Relaxed structures from a DFT study of SiHOC(CF3)(CHC(CF3)(O)) adsorbed on Rh(111)

They can include metastable forms and reference structures, such as a clean host or a free molecule. Learned potentials proposed many of the starting structures, and made any amorphous part.

A slab (C5F6H2O2Rh100Si), relaxed in rev-vdW-DF2 with the first 50 atoms held:
116
Lattice="13.4753 0 0 -6.7377 11.67 0 0 0 25" pbc="T T F"
Rh 0 1.556 6
Rh 2.695 1.556 6
Rh 5.39 1.556 6
Rh 8.085 1.556 6
Rh 10.78 1.556 6
Rh -1.347 3.89 6
Rh 1.348 3.89 6
Rh 4.043 3.89 6
Rh 6.738 3.89 6
Rh 9.433 3.89 6
Rh -2.695 6.224 6
Rh 0 6.224 6
Rh 2.695 6.224 6
Rh 5.39 6.224 6
Rh 8.085 6.224 6
Rh -4.043 8.558 6
Rh -1.347 8.558 6
Rh 1.348 8.558 6
Rh 4.043 8.558 6
Rh 6.738 8.558 6
Rh -5.39 10.892 6
Rh -2.695 10.892 6
Rh 0 10.892 6
Rh 2.695 10.892 6
Rh 5.39 10.892 6
Rh 1.348 0.778 8.2
Rh 4.043 0.778 8.2
Rh 6.738 0.778 8.2
Rh 9.433 0.778 8.2
Rh 12.128 0.778 8.2
Rh 0 3.112 8.2
Rh 2.695 3.112 8.2
Rh 5.39 3.112 8.2
Rh 8.085 3.112 8.2
Rh 10.78 3.112 8.2
Rh -1.347 5.446 8.2
Rh 1.348 5.446 8.2
Rh 4.043 5.446 8.2
Rh 6.738 5.446 8.2
Rh 9.433 5.446 8.2
Rh -2.695 7.78 8.2
Rh 0 7.78 8.2
Rh 2.695 7.78 8.2
Rh 5.39 7.78 8.2
Rh 8.085 7.78 8.2
Rh -4.043 10.114 8.2
Rh -1.347 10.114 8.2
Rh 1.348 10.114 8.2
Rh 4.043 10.114 8.2
Rh 6.738 10.114 8.2
Rh -1.342 2.328 10.343
Rh 1.352 7.004 10.345
Rh 13.473 0.002 10.357
Rh 1.34 2.339 10.357
Rh 4.041 2.334 10.356
Rh 6.74 2.334 10.355
Rh 9.44 2.343 10.361
Rh -2.69 4.693 10.386
Rh -0.002 4.699 10.412
Rh 2.69 4.671 10.354
Rh 5.392 4.668 10.358
Rh 8.095 4.671 10.362
Rh -4.03 7 10.366
Rh -1.351 7.001 10.388
Rh 4.043 7.001 10.355
Rh 6.746 7 10.359
Rh -5.381 9.33 10.362
Rh -2.684 9.329 10.368
Rh -0.015 9.325 10.377
Rh 2.666 9.32 10.4
Rh 5.386 9.335 10.354
Rh -4.043 11.667 10.358
Rh -1.348 11.666 10.355
Rh 1.343 11.666 10.354
Rh 4.036 11.665 10.358
Rh -0.001 1.529 12.528
Rh 10.777 1.538 12.53
Rh 2.694 1.554 12.527
Rh 5.391 1.561 12.523
Rh 8.089 1.554 12.526
Rh -1.386 3.82 12.549
Rh 4.051 3.881 12.525
Rh 6.736 3.883 12.525
Rh 9.421 3.877 12.54
Rh 2.751 6.208 12.514
Rh 5.405 6.222 12.526
Rh 8.082 6.216 12.521
Rh -4.068 8.575 12.511
Rh 4.062 8.558 12.527
Rh 6.734 8.558 12.525
Rh -5.395 10.891 12.525
Rh -2.702 10.915 12.524
Rh 0.003 10.934 12.515
Rh 2.695 10.889 12.526
Rh 5.39 10.884 12.526
Rh 1.383 3.858 12.568
Rh 0.069 6.236 12.639
Rh 1.374 8.539 12.577
Rh -2.699 6.191 12.69
Rh -1.399 8.601 12.69
Si -0.313 4.643 14.39
O 0.482 7.59 14.373
C -0.62 8.335 14.639
C -1.968 7.816 14.678
C -2.344 6.387 14.768
H -2.704 8.512 15.094
O -1.363 5.555 15.33
F 8.84 6.963 15.285
F 0.789 10.179 15.305
H 0.548 4.083 15.479
F 9.458 4.88 15.582
C 9.885 6.16 15.64
C -0.33 9.483 15.617
F -1.356 10.365 15.691
F -3.323 6.437 16.939
F -0.144 8.967 16.855

A slab (C5F6H2O2Rh100Si), relaxed in rev-vdW-DF2 with the first 50 atoms held:
116
Lattice="13.4753 0 0 -6.7377 11.67 0 0 0 25" pbc="T T F"
Rh 0 1.556 6
Rh 2.695 1.556 6
Rh 5.39 1.556 6
Rh 8.085 1.556 6
Rh 10.78 1.556 6
Rh -1.347 3.89 6
Rh 1.348 3.89 6
Rh 4.043 3.89 6
Rh 6.738 3.89 6
Rh 9.433 3.89 6
Rh -2.695 6.224 6
Rh 0 6.224 6
Rh 2.695 6.224 6
Rh 5.39 6.224 6
Rh 8.085 6.224 6
Rh -4.043 8.558 6
Rh -1.347 8.558 6
Rh 1.348 8.558 6
Rh 4.043 8.558 6
Rh 6.738 8.558 6
Rh -5.39 10.892 6
Rh -2.695 10.892 6
Rh 0 10.892 6
Rh 2.695 10.892 6
Rh 5.39 10.892 6
Rh 1.348 0.778 8.2
Rh 4.043 0.778 8.2
Rh 6.738 0.778 8.2
Rh 9.433 0.778 8.2
Rh 12.128 0.778 8.2
Rh 0 3.112 8.2
Rh 2.695 3.112 8.2
Rh 5.39 3.112 8.2
Rh 8.085 3.112 8.2
Rh 10.78 3.112 8.2
Rh -1.347 5.446 8.2
Rh 1.348 5.446 8.2
Rh 4.043 5.446 8.2
Rh 6.738 5.446 8.2
Rh 9.433 5.446 8.2
Rh -2.695 7.78 8.2
Rh 0 7.78 8.2
Rh 2.695 7.78 8.2
Rh 5.39 7.78 8.2
Rh 8.085 7.78 8.2
Rh -4.043 10.114 8.2
Rh -1.347 10.114 8.2
Rh 1.348 10.114 8.2
Rh 4.043 10.114 8.2
Rh 6.738 10.114 8.2
Rh 4.037 2.327 10.343
Rh 1.344 7.003 10.346
Rh 2.697 0.002 10.356
Rh -1.347 2.334 10.356
Rh 1.354 2.34 10.356
Rh 6.731 2.342 10.362
Rh 9.431 2.334 10.356
Rh 0.004 4.671 10.354
Rh 2.697 4.698 10.412
Rh 5.384 4.693 10.387
Rh 8.076 4.67 10.362
Rh 10.778 4.668 10.358
Rh -1.347 7.001 10.357
Rh 4.046 7.002 10.387
Rh 6.725 7 10.367
Rh 9.424 7 10.358
Rh -2.691 9.335 10.353
Rh 0.028 9.32 10.399
Rh 2.708 9.325 10.377
Rh 5.38 9.329 10.371
Rh 8.076 9.329 10.36
Rh -1.342 11.666 10.358
Rh 1.351 11.665 10.357
Rh 4.042 11.665 10.355
Rh 6.738 11.667 10.356
Rh 2.695 1.528 12.527
Rh 5.392 1.54 12.528
Rh 0.003 1.553 12.529
Rh 8.083 1.556 12.525
Rh 10.781 1.561 12.523
Rh 4.077 3.823 12.547
Rh -1.354 3.88 12.527
Rh 6.749 3.881 12.537
Rh 9.436 3.884 12.524
Rh -2.71 6.223 12.527
Rh -0.056 6.203 12.516
Rh 8.09 6.219 12.521
Rh -4.036 8.559 12.525
Rh -1.365 8.557 12.528
Rh 6.767 8.579 12.514
Rh -5.383 10.893 12.524
Rh -2.692 10.884 12.525
Rh 0.002 10.888 12.525
Rh 2.698 10.933 12.514
Rh 5.403 10.917 12.525
Rh 1.311 3.856 12.572
Rh 2.628 6.233 12.641
Rh 1.321 8.539 12.577
Rh 5.393 6.195 12.687
Rh 4.099 8.603 12.69
Si 3.011 4.641 14.394
O 2.209 7.59 14.367
C 3.309 8.337 14.637
C 4.659 7.822 14.678
C 5.037 6.393 14.766
H 5.391 8.519 15.098
O 4.058 5.559 15.331
F 7.328 6.972 15.279
F 1.895 10.177 15.306
H 2.154 4.079 15.484
F 6.714 4.889 15.581
C 6.284 6.168 15.637
C 3.014 9.481 15.616
F 4.039 10.365 15.694
F 6.018 6.447 16.936
F 2.829 8.961 16.852

A slab (C5F6H2O2Rh100Si), relaxed in rev-vdW-DF2 with the first 50 atoms held:
116
Lattice="13.4753 0 0 -6.7377 11.67 0 0 0 25" pbc="T T F"
Rh 0 1.556 6
Rh 2.695 1.556 6
Rh 5.39 1.556 6
Rh 8.085 1.556 6
Rh 10.78 1.556 6
Rh -1.347 3.89 6
Rh 1.348 3.89 6
Rh 4.043 3.89 6
Rh 6.738 3.89 6
Rh 9.433 3.89 6
Rh -2.695 6.224 6
Rh 0 6.224 6
Rh 2.695 6.224 6
Rh 5.39 6.224 6
Rh 8.085 6.224 6
Rh -4.043 8.558 6
Rh -1.347 8.558 6
Rh 1.348 8.558 6
Rh 4.043 8.558 6
Rh 6.738 8.558 6
Rh -5.39 10.892 6
Rh -2.695 10.892 6
Rh 0 10.892 6
Rh 2.695 10.892 6
Rh 5.39 10.892 6
Rh 1.348 0.778 8.2
Rh 4.043 0.778 8.2
Rh 6.738 0.778 8.2
Rh 9.433 0.778 8.2
Rh 12.128 0.778 8.2
Rh 0 3.112 8.2
Rh 2.695 3.112 8.2
Rh 5.39 3.112 8.2
Rh 8.085 3.112 8.2
Rh 10.78 3.112 8.2
Rh -1.347 5.446 8.2
Rh 1.348 5.446 8.2
Rh 4.043 5.446 8.2
Rh 6.738 5.446 8.2
Rh 9.433 5.446 8.2
Rh -2.695 7.78 8.2
Rh 0 7.78 8.2
Rh 2.695 7.78 8.2
Rh 5.39 7.78 8.2
Rh 8.085 7.78 8.2
Rh -4.043 10.114 8.2
Rh -1.347 10.114 8.2
Rh 1.348 10.114 8.2
Rh 4.043 10.114 8.2
Rh 6.738 10.114 8.2
Rh 5.372 4.665 10.33
Rh 1.339 11.66 10.34
Rh -0.002 0.002 10.355
Rh 2.698 0.002 10.36
Rh 5.394 0.021 10.389
Rh 10.78 0.013 10.365
Rh -1.346 2.337 10.351
Rh 1.352 2.334 10.358
Rh 4.062 2.328 10.388
Rh 6.768 2.33 10.395
Rh 9.437 2.342 10.369
Rh -0.011 4.662 10.362
Rh 2.698 4.667 10.359
Rh 8.122 4.652 10.384
Rh 10.765 4.654 10.392
Rh -1.356 6.993 10.361
Rh 1.343 7.004 10.354
Rh 4.037 7.011 10.352
Rh 6.742 6.991 10.361
Rh 9.432 6.996 10.362
Rh -5.389 9.334 10.355
Rh -2.695 9.339 10.359
Rh -0.004 9.339 10.355
Rh 5.389 9.339 10.357
Rh 2.693 9.367 10.399
Rh 0.017 1.555 12.518
Rh 2.674 1.554 12.535
Rh -1.331 3.904 12.521
Rh 1.34 3.893 12.526
Rh 4.014 3.918 12.528
Rh 6.706 4.047 12.484
Rh -2.709 6.22 12.543
Rh -0.001 6.222 12.53
Rh 2.685 6.23 12.524
Rh 5.361 6.256 12.525
Rh 8.101 6.256 12.545
Rh -1.36 8.532 12.529
Rh 1.335 8.535 12.529
Rh -4.044 8.562 12.527
Rh 4.04 8.562 12.526
Rh 6.74 8.558 12.523
Rh -0.03 10.827 12.519
Rh -5.388 10.885 12.525
Rh -2.712 10.869 12.537
Rh 5.42 10.867 12.514
Rh 8.129 1.461 12.567
Rh 10.843 1.545 12.568
Rh 2.689 10.861 12.595
Rh 5.328 1.518 12.71
Rh 9.393 3.862 12.907
Si 6.829 2.571 14.128
O 9.085 0.602 14.343
H 5.445 1.577 14.446
C 10.224 1.345 14.541
C 10.144 2.814 14.731
C 8.965 3.582 15.018
H 11.088 3.258 15.062
F 4.66 11.039 15.271
O 7.778 2.929 15.445
C 11.162 0.674 15.553
F 12.363 1.302 15.628
F 10.296 5.479 15.614
F 8.118 5.725 15.644
C 9.123 4.844 15.861
F 10.61 0.715 16.791
F 9.107 4.536 17.179

A slab (C5F6H2O2Rh100Si), relaxed in rev-vdW-DF2 with the first 50 atoms held:
116
Lattice="13.4753 0 0 -6.7377 11.67 0 0 0 25" pbc="T T F"
Rh 0 1.556 6
Rh 2.695 1.556 6
Rh 5.39 1.556 6
Rh 8.085 1.556 6
Rh 10.78 1.556 6
Rh -1.347 3.89 6
Rh 1.348 3.89 6
Rh 4.043 3.89 6
Rh 6.738 3.89 6
Rh 9.433 3.89 6
Rh -2.695 6.224 6
Rh 0 6.224 6
Rh 2.695 6.224 6
Rh 5.39 6.224 6
Rh 8.085 6.224 6
Rh -4.043 8.558 6
Rh -1.347 8.558 6
Rh 1.348 8.558 6
Rh 4.043 8.558 6
Rh 6.738 8.558 6
Rh -5.39 10.892 6
Rh -2.695 10.892 6
Rh 0 10.892 6
Rh 2.695 10.892 6
Rh 5.39 10.892 6
Rh 1.348 0.778 8.2
Rh 4.043 0.778 8.2
Rh 6.738 0.778 8.2
Rh 9.433 0.778 8.2
Rh 12.128 0.778 8.2
Rh 0 3.112 8.2
Rh 2.695 3.112 8.2
Rh 5.39 3.112 8.2
Rh 8.085 3.112 8.2
Rh 10.78 3.112 8.2
Rh -1.347 5.446 8.2
Rh 1.348 5.446 8.2
Rh 4.043 5.446 8.2
Rh 6.738 5.446 8.2
Rh 9.433 5.446 8.2
Rh -2.695 7.78 8.2
Rh 0 7.78 8.2
Rh 2.695 7.78 8.2
Rh 5.39 7.78 8.2
Rh 8.085 7.78 8.2
Rh -4.043 10.114 8.2
Rh -1.347 10.114 8.2
Rh 1.348 10.114 8.2
Rh 4.043 10.114 8.2
Rh 6.738 10.114 8.2
Rh 8.076 9.339 10.337
Rh 5.389 -0.001 10.362
Rh 8.078 0.004 10.358
Rh 10.778 -0.001 10.352
Rh -1.349 2.339 10.356
Rh 1.348 2.333 10.357
Rh 4.045 2.335 10.359
Rh 9.431 2.35 10.375
Rh 6.739 2.356 10.392
Rh -2.697 4.678 10.36
Rh -0.003 4.673 10.361
Rh 2.7 4.67 10.357
Rh 5.41 4.661 10.38
Rh 8.091 4.672 10.356
Rh -4.032 6.996 10.377
Rh -1.373 6.998 10.399
Rh 1.334 7.003 10.361
Rh 4.052 6.998 10.36
Rh 6.765 6.992 10.39
Rh -2.694 9.327 10.368
Rh -0.006 9.339 10.357
Rh 2.688 9.333 10.359
Rh 5.394 9.329 10.364
Rh -6.737 11.667 10.359
Rh -4.04 11.663 10.362
Rh 5.383 1.546 12.531
Rh 8.084 1.532 12.525
Rh 10.787 1.531 12.521
Rh 0.002 1.551 12.523
Rh 2.691 1.554 12.527
Rh 9.453 3.829 12.529
Rh -1.321 3.873 12.514
Rh 1.358 3.886 12.523
Rh 4.024 3.886 12.526
Rh 0.016 6.221 12.538
Rh 2.69 6.227 12.525
Rh 5.353 6.244 12.524
Rh -4.087 8.591 12.54
Rh 1.344 8.559 12.53
Rh 4.032 8.564 12.528
Rh 6.734 8.576 12.528
Rh -5.402 10.901 12.524
Rh 0.006 10.893 12.531
Rh 2.695 10.889 12.526
Rh 5.384 10.892 12.528
Rh 6.715 3.902 12.618
Rh -1.317 8.56 12.619
Rh -2.692 10.918 12.555
Rh -2.665 6.209 12.68
Rh 8.061 6.222 12.655
C 9.212 5.312 14.445
Si -2.768 8.689 14.439
H 9.397 4.201 14.516
O 6.993 4.443 14.572
C 7.767 5.533 14.649
C -3.035 6.069 14.759
F -1.811 4.003 15.165
O -3.118 7.318 15.364
F 7.64 7.807 15.511
H -2.74 9.719 15.522
C -2.005 5.288 15.597
F -0.801 5.897 15.599
F 5.865 6.556 15.634
C 7.216 6.534 15.682
F -2.419 5.196 16.879
F 7.58 6.149 16.928
